Relaxed structures from a DFT study of the reaction Ge (second layer) + Si (top layer) → Ge (top layer) + Si (second layer) (direct exchange between the top two layers; the two bonded atoms swap places directly, with no adatom or vacancy to help) on H-covered Si(001)-2×1, strained by +1.5% in its plane

They can include metastable forms and reference structures, such as a clean host or a free molecule. Learned potentials proposed many of the starting structures, and made any amorphous part.

A slab (GeH48Si111), relaxed in r2SCAN+rVV10 with the first 64 atoms held:
160
Lattice="15.6054 0 0 0 15.6054 0 0 0 22.5" pbc="T T F"
H 1.951 0.807 6
H 5.852 0.807 6
H 9.753 0.807 6
H 13.655 0.807 6
H 1.951 3.094 6
H 5.852 3.094 6
H 9.753 3.094 6
H 13.655 3.094 6
H 1.951 4.708 6
H 5.852 4.708 6
H 9.753 4.708 6
H 13.655 4.708 6
H 1.951 6.996 6
H 5.852 6.996 6
H 9.753 6.996 6
H 13.655 6.996 6
H 1.951 8.61 6
H 5.852 8.61 6
H 9.753 8.61 6
H 13.655 8.61 6
H 1.951 10.897 6
H 5.852 10.897 6
H 9.753 10.897 6
H 13.655 10.897 6
H 1.951 12.511 6
H 5.852 12.511 6
H 9.753 12.511 6
H 13.655 12.511 6
H 1.951 14.798 6
H 5.852 14.798 6
H 9.753 14.798 6
H 13.655 14.798 6
Si 1.951 1.951 6.955
Si 5.852 1.951 6.955
Si 9.753 1.951 6.955
Si 13.655 1.951 6.955
Si 1.951 5.852 6.955
Si 5.852 5.852 6.955
Si 9.753 5.852 6.955
Si 13.655 5.852 6.955
Si 1.951 9.753 6.955
Si 5.852 9.753 6.955
Si 9.753 9.753 6.955
Si 13.655 9.753 6.955
Si 1.951 13.655 6.955
Si 5.852 13.655 6.955
Si 9.753 13.655 6.955
Si 13.655 13.655 6.955
Si 0 1.951 8.3
Si 3.901 1.951 8.3
Si 7.803 1.951 8.3
Si 11.704 1.951 8.3
Si 0 5.852 8.3
Si 3.901 5.852 8.3
Si 7.803 5.852 8.3
Si 11.704 5.852 8.3
Si 0 9.753 8.3
Si 3.901 9.753 8.3
Si 7.803 9.753 8.3
Si 11.704 9.753 8.3
Si 0 13.655 8.3
Si 3.901 13.655 8.3
Si 7.803 13.655 8.3
Si 11.704 13.655 8.3
Si 3.934 0 9.642
Si 7.77 0 9.642
Si 11.738 0 9.642
Si 15.572 0 9.642
Si 3.934 3.901 9.642
Si 7.77 3.902 9.643
Si 11.738 3.901 9.642
Si 15.573 3.901 9.642
Si 3.935 7.803 9.643
Si 7.77 7.803 9.643
Si 11.735 7.803 9.644
Si 15.572 7.803 9.642
Si 3.934 11.705 9.642
Si 7.771 11.704 9.643
Si 11.738 11.704 9.642
Si 15.573 11.704 9.642
Si 1.951 0 10.896
Si 9.754 0 10.895
Si 1.951 3.901 10.896
Si 9.755 3.902 10.897
Si 1.95 7.803 10.897
Si 9.751 7.803 10.9
Si 1.951 11.704 10.896
Si 9.755 11.704 10.897
Si 5.851 0 11.073
Si 13.655 0 11.073
Si 5.851 3.9 11.072
Si 13.656 3.9 11.073
Si 5.853 7.803 11.076
Si 13.654 7.803 11.074
Si 5.851 11.705 11.072
Si 13.656 11.705 11.072
Si 9.754 1.95 12.192
Si 1.951 1.951 12.193
Si 1.95 5.852 12.193
Si 9.752 5.851 12.197
Si 1.95 9.754 12.193
Si 9.752 9.755 12.197
Si 1.951 13.655 12.193
Si 9.754 13.656 12.193
Si 5.851 1.95 12.463
Si 13.655 1.95 12.464
Si 5.85 5.849 12.464
Si 13.655 5.85 12.463
Si 5.85 9.756 12.464
Si 13.655 9.755 12.463
Si 5.851 13.656 12.463
Si 13.655 13.655 12.464
Si 7.922 1.945 13.68
Si 0.119 1.95 13.681
Si 3.782 1.95 13.682
Si 11.585 1.95 13.681
Si 7.918 5.83 13.679
Si 11.587 5.849 13.683
Si 0.119 5.851 13.681
Si 3.781 5.851 13.682
Si 0.119 9.754 13.681
Si 3.781 9.754 13.682
Si 7.918 9.776 13.679
Si 11.587 9.756 13.683
Si 0.119 13.655 13.681
Si 3.782 13.655 13.682
Si 7.922 13.66 13.68
Si 11.585 13.655 13.681
Si 0.743 0 14.879
Si 3.158 0 14.879
Si 8.547 0 14.879
Si 10.961 0 14.879
Si 0.743 3.901 14.879
Si 3.158 3.901 14.879
Si 8.544 3.889 14.88
Si 10.96 3.898 14.88
Si 0.742 7.803 14.878
Si 3.158 7.803 14.879
Ge 8.541 7.803 14.915
Si 10.994 7.803 14.886
Si 0.743 11.704 14.879
Si 3.157 11.705 14.879
Si 8.544 11.716 14.881
Si 10.96 11.707 14.881
H 0.229 0 16.281
H 3.671 0 16.281
H 8.031 0 16.28
H 11.475 0.001 16.281
H 0.229 3.901 16.281
H 3.672 3.902 16.281
H 8.029 3.892 16.282
H 11.473 3.897 16.282
H 0.229 7.802 16.28
H 3.671 7.803 16.281
H 11.518 7.803 16.284
H 0.229 11.704 16.281
H 3.671 11.705 16.281
H 8.029 11.714 16.282
H 11.474 11.709 16.283
H 8.011 7.802 16.357

A slab (GeH48Si111), relaxed in r2SCAN+rVV10 with the first 64 atoms held:
160
Lattice="15.6054 0 0 0 15.6054 0 0 0 22.5" pbc="T T F"
H 1.951 0.807 6
H 5.852 0.807 6
H 9.753 0.807 6
H 13.655 0.807 6
H 1.951 3.094 6
H 5.852 3.094 6
H 9.753 3.094 6
H 13.655 3.094 6
H 1.951 4.708 6
H 5.852 4.708 6
H 9.753 4.708 6
H 13.655 4.708 6
H 1.951 6.996 6
H 5.852 6.996 6
H 9.753 6.996 6
H 13.655 6.996 6
H 1.951 8.61 6
H 5.852 8.61 6
H 9.753 8.61 6
H 13.655 8.61 6
H 1.951 10.897 6
H 5.852 10.897 6
H 9.753 10.897 6
H 13.655 10.897 6
H 1.951 12.511 6
H 5.852 12.511 6
H 9.753 12.511 6
H 13.655 12.511 6
H 1.951 14.798 6
H 5.852 14.798 6
H 9.753 14.798 6
H 13.655 14.798 6
Si 1.951 1.951 6.955
Si 5.852 1.951 6.955
Si 9.753 1.951 6.955
Si 13.655 1.951 6.955
Si 1.951 5.852 6.955
Si 5.852 5.852 6.955
Si 9.753 5.852 6.955
Si 13.655 5.852 6.955
Si 1.951 9.753 6.955
Si 5.852 9.753 6.955
Si 9.753 9.753 6.955
Si 13.655 9.753 6.955
Si 1.951 13.655 6.955
Si 5.852 13.655 6.955
Si 9.753 13.655 6.955
Si 13.655 13.655 6.955
Si 0 1.951 8.3
Si 3.901 1.951 8.3
Si 7.803 1.951 8.3
Si 11.704 1.951 8.3
Si 0 5.852 8.3
Si 3.901 5.852 8.3
Si 7.803 5.852 8.3
Si 11.704 5.852 8.3
Si 0 9.753 8.3
Si 3.901 9.753 8.3
Si 7.803 9.753 8.3
Si 11.704 9.753 8.3
Si 0 13.655 8.3
Si 3.901 13.655 8.3
Si 7.803 13.655 8.3
Si 11.704 13.655 8.3
Si 3.934 0 9.642
Si 7.771 0 9.643
Si 11.738 0 9.642
Si 15.573 0 9.642
Si 3.935 3.901 9.643
Si 7.77 3.901 9.643
Si 11.735 3.901 9.644
Si 15.571 3.901 9.643
Si 3.934 7.803 9.642
Si 7.771 7.803 9.643
Si 11.738 7.803 9.642
Si 15.573 7.803 9.642
Si 3.934 11.704 9.642
Si 7.77 11.704 9.642
Si 11.738 11.704 9.642
Si 15.572 11.704 9.642
Si 1.951 0 10.896
Si 9.755 0 10.897
Si 1.95 3.901 10.896
Si 9.751 3.901 10.9
Si 1.951 7.803 10.896
Si 9.755 7.803 10.897
Si 1.95 11.704 10.896
Si 9.754 11.704 10.895
Si 5.851 -0.001 11.072
Si 13.656 -0.001 11.072
Si 5.853 3.901 11.075
Si 13.653 3.901 11.075
Si 5.851 7.804 11.072
Si 13.656 7.804 11.072
Si 5.851 11.704 11.073
Si 13.655 11.704 11.073
Si 9.752 1.949 12.197
Si 1.95 1.951 12.193
Si 1.95 5.852 12.193
Si 9.752 5.853 12.197
Si 1.95 9.753 12.193
Si 9.754 9.754 12.192
Si 1.951 13.655 12.193
Si 9.754 13.654 12.192
Si 5.849 1.948 12.463
Si 13.655 1.949 12.463
Si 5.849 5.855 12.463
Si 13.655 5.854 12.463
Si 5.851 9.754 12.463
Si 13.655 9.754 12.464
Si 5.851 13.654 12.463
Si 13.655 13.654 12.463
Si 7.918 1.928 13.678
Si 11.587 1.948 13.683
Si 0.119 1.95 13.681
Si 3.781 1.95 13.682
Si 0.119 5.852 13.681
Si 3.78 5.852 13.682
Si 7.918 5.874 13.679
Si 11.587 5.855 13.683
Si 0.119 9.753 13.681
Si 3.782 9.754 13.681
Si 7.922 9.759 13.679
Si 11.585 9.754 13.681
Si 7.922 13.649 13.68
Si 0.119 13.654 13.681
Si 3.782 13.655 13.682
Si 11.585 13.654 13.681
Si 0.743 0 14.878
Si 3.157 0 14.879
Si 0.742 3.901 14.878
Si 3.157 3.901 14.878
Ge 8.542 3.901 14.914
Si 10.994 3.901 14.886
Si 0.743 7.803 14.878
Si 3.157 7.803 14.879
Si 8.545 7.815 14.88
Si 10.96 7.806 14.88
Si 0.743 11.704 14.878
Si 3.158 11.704 14.879
Si 8.547 11.704 14.878
Si 10.961 11.704 14.879
Si 8.544 15.594 14.88
Si 10.96 15.603 14.881
H 0.228 -0.001 16.281
H 3.671 0 16.281
H 0.228 3.901 16.28
H 3.671 3.902 16.281
H 11.518 3.901 16.284
H 0.229 7.803 16.281
H 3.671 7.803 16.281
H 8.03 7.812 16.282
H 11.474 7.807 16.283
H 0.229 11.703 16.281
H 3.672 11.704 16.281
H 8.032 11.704 16.28
H 11.475 11.704 16.281
H 8.03 15.596 16.282
H 11.474 15.601 16.283
H 8.014 3.9 16.357

A slab (GeH48Si111), relaxed in r2SCAN+rVV10 with the first 64 atoms held:
160
Lattice="15.6054 0 0 0 15.6054 0 0 0 22.5" pbc="T T F"
H 1.951 0.807 6
H 5.852 0.807 6
H 9.753 0.807 6
H 13.655 0.807 6
H 1.951 3.094 6
H 5.852 3.094 6
H 9.753 3.094 6
H 13.655 3.094 6
H 1.951 4.708 6
H 5.852 4.708 6
H 9.753 4.708 6
H 13.655 4.708 6
H 1.951 6.996 6
H 5.852 6.996 6
H 9.753 6.996 6
H 13.655 6.996 6
H 1.951 8.61 6
H 5.852 8.61 6
H 9.753 8.61 6
H 13.655 8.61 6
H 1.951 10.897 6
H 5.852 10.897 6
H 9.753 10.897 6
H 13.655 10.897 6
H 1.951 12.511 6
H 5.852 12.511 6
H 9.753 12.511 6
H 13.655 12.511 6
H 1.951 14.798 6
H 5.852 14.798 6
H 9.753 14.798 6
H 13.655 14.798 6
Si 1.951 1.951 6.955
Si 5.852 1.951 6.955
Si 9.753 1.951 6.955
Si 13.655 1.951 6.955
Si 1.951 5.852 6.955
Si 5.852 5.852 6.955
Si 9.753 5.852 6.955
Si 13.655 5.852 6.955
Si 1.951 9.753 6.955
Si 5.852 9.753 6.955
Si 9.753 9.753 6.955
Si 13.655 9.753 6.955
Si 1.951 13.655 6.955
Si 5.852 13.655 6.955
Si 9.753 13.655 6.955
Si 13.655 13.655 6.955
Si 0 1.951 8.3
Si 3.901 1.951 8.3
Si 7.803 1.951 8.3
Si 11.704 1.951 8.3
Si 0 5.852 8.3
Si 3.901 5.852 8.3
Si 7.803 5.852 8.3
Si 11.704 5.852 8.3
Si 0 9.753 8.3
Si 3.901 9.753 8.3
Si 7.803 9.753 8.3
Si 11.704 9.753 8.3
Si 0 13.655 8.3
Si 3.901 13.655 8.3
Si 7.803 13.655 8.3
Si 11.704 13.655 8.3
Si 3.936 0 9.643
Si 7.77 0 9.643
Si 11.738 0 9.642
Si 15.574 0 9.642
Si 3.932 3.9 9.641
Si 7.769 3.902 9.644
Si 11.737 3.901 9.642
Si 15.571 3.901 9.642
Si 3.932 7.804 9.641
Si 7.769 7.802 9.644
Si 11.737 7.803 9.642
Si 15.571 7.803 9.642
Si 3.935 11.704 9.643
Si 7.77 11.704 9.643
Si 11.738 11.704 9.642
Si 15.573 11.704 9.642
Si 1.952 0 10.896
Si 9.755 0.001 10.897
Si 1.949 3.901 10.896
Si 9.754 3.901 10.898
Si 1.949 7.803 10.896
Si 9.755 7.803 10.898
Si 1.951 11.704 10.896
Si 9.755 11.703 10.897
Si 5.853 0.001 11.075
Si 13.656 -0.001 11.072
Si 5.848 3.899 11.072
Si 13.654 3.902 11.074
Si 5.848 7.805 11.073
Si 13.654 7.803 11.074
Si 5.853 11.703 11.075
Si 13.656 11.705 11.072
Si 1.951 1.951 12.194
Si 9.756 1.951 12.196
Si 1.941 5.852 12.192
Si 9.767 5.852 12.191
Si 1.951 9.754 12.193
Si 9.756 9.753 12.196
Si 1.952 13.655 12.194
Si 9.755 13.655 12.192
Si 13.657 1.949 12.462
Si 5.853 1.952 12.468
Si 5.822 5.852 12.452
Si 13.653 5.852 12.466
Si 5.853 9.753 12.468
Si 13.657 9.755 12.462
Si 5.853 13.655 12.465
Si 13.656 13.655 12.462
Si 0.119 1.95 13.681
Si 7.925 1.943 13.686
Si 11.59 1.948 13.681
Si 3.781 1.951 13.683
Si 0.115 5.852 13.683
Si 3.768 5.852 13.681
Ge 7.905 5.852 13.711
Si 11.586 5.852 13.686
Si 0.119 9.754 13.681
Si 3.781 9.753 13.683
Si 7.925 9.761 13.686
Si 11.59 9.756 13.681
Si 0.12 13.655 13.681
Si 3.783 13.655 13.682
Si 7.924 13.655 13.68
Si 11.587 13.655 13.679
Si 0.743 0 14.879
Si 3.158 0 14.88
Si 0.739 3.9 14.879
Si 3.153 3.901 14.88
Si 8.563 3.867 14.909
Si 10.974 3.895 14.884
Si 0.739 7.804 14.879
Si 3.153 7.803 14.879
Si 8.562 7.837 14.909
Si 10.974 7.809 14.884
Si 0.743 11.704 14.879
Si 3.158 11.704 14.88
Si 8.55 11.71 14.879
Si 10.964 11.706 14.879
Si 8.55 15.6 14.879
Si 10.964 15.604 14.879
H 0.229 -0.001 16.281
H 3.671 0 16.282
H 0.224 3.899 16.281
H 3.668 3.905 16.282
H 8.057 3.859 16.314
H 11.501 3.896 16.281
H 0.224 7.805 16.281
H 3.668 7.8 16.281
H 8.057 7.844 16.313
H 11.5 7.808 16.282
H 0.229 11.704 16.281
H 3.672 11.704 16.282
H 8.036 11.709 16.281
H 11.479 11.707 16.281
H 8.036 15.6 16.282
H 11.479 15.603 16.281
